Computed properties of Zr8C4S (P-4m2)

This crystal was derived from Zr8C4O (P-4m2; itself a constructed crystal) by replacing O by S.

How was it computed?
The geometry is from r2SCAN (VASP, 520 eV cutoff) under symmetry constraints. Single-point runs followed with LDA (Quantum ESPRESSO). Values from PBEsol (VASP) and the machine-learned potential SevenNet-l3i5 follow a separate relaxation.

Computing times, on virtual CPUs of a shared Intel Xeon server
Method | k-points | One run
r2SCAN (VASP) | 6×6×3 | not given
r2SCAN (GPAW) | 6×6×3 | 29 min on 8 CPUs
PBEsol (VASP) | 6×6×3 | not given
LDA (Quantum ESPRESSO) | 6×6×3 | not given
TM (VASP) | 6×6×3 | not given
SCAN (VASP) | 6×6×3 | not given
SevenNet-l3i5 | n/a | under 1 s on 1 CPU
One run is the wall time to compute the 13-atom cell from scratch, at fixed geometry with those k-points, plus any analysis of its bands, orbitals and charges, which differs between methods.

The formation energy's elemental references include diamond-cubic C and the S8 molecule. The density of states is a broadened average over interpolated bands, and can be 20% or more from the value at the Fermi level itself.

Where are the atoms?
{"space_group": "P-4m2 (No. 115)", "abc_angstrom": [4.773, 4.773, 9.693], "angles": [90, 90, 90], "sites": [["C", "1a", 0, 0, 0], ["C", "1c", 0.5, 0.5, 0.5], ["C", "2g", 0, 0.5, 0.2496], ["S", "1b", 0.5, 0.5, 0], ["Zr", "2e", 0, 0, 0.241], ["Zr", "2f", 0.5, 0.5, 0.2687], ["Zr", "2g", 0, 0.5, 0.0211], ["Zr", "2g", 0, 0.5, 0.4859]]}

What is known of its stability?
At 0 K, SevenNet-l3i5 finds no imaginary vibration in a supercell of 52 atoms.

What does the calculation predict?
Formation energy (eV/atom): r2SCAN gives −0.884, PBEsol gives −0.794, SevenNet-l3i5 gives −0.790
Volume per atom (Å³): r2SCAN gives 16.99, PBEsol gives 16.53, SevenNet-l3i5 gives 17.10
Bulk modulus (GPa): SevenNet-l3i5 gives 165
Density of states within 0.4 eV of E_F (states/eV per atom): r2SCAN gives 0.44, PBEsol gives 0.50, LDA gives 0.52

It has no band gap in r2SCAN, and the states at the Fermi level are mainly Zr d.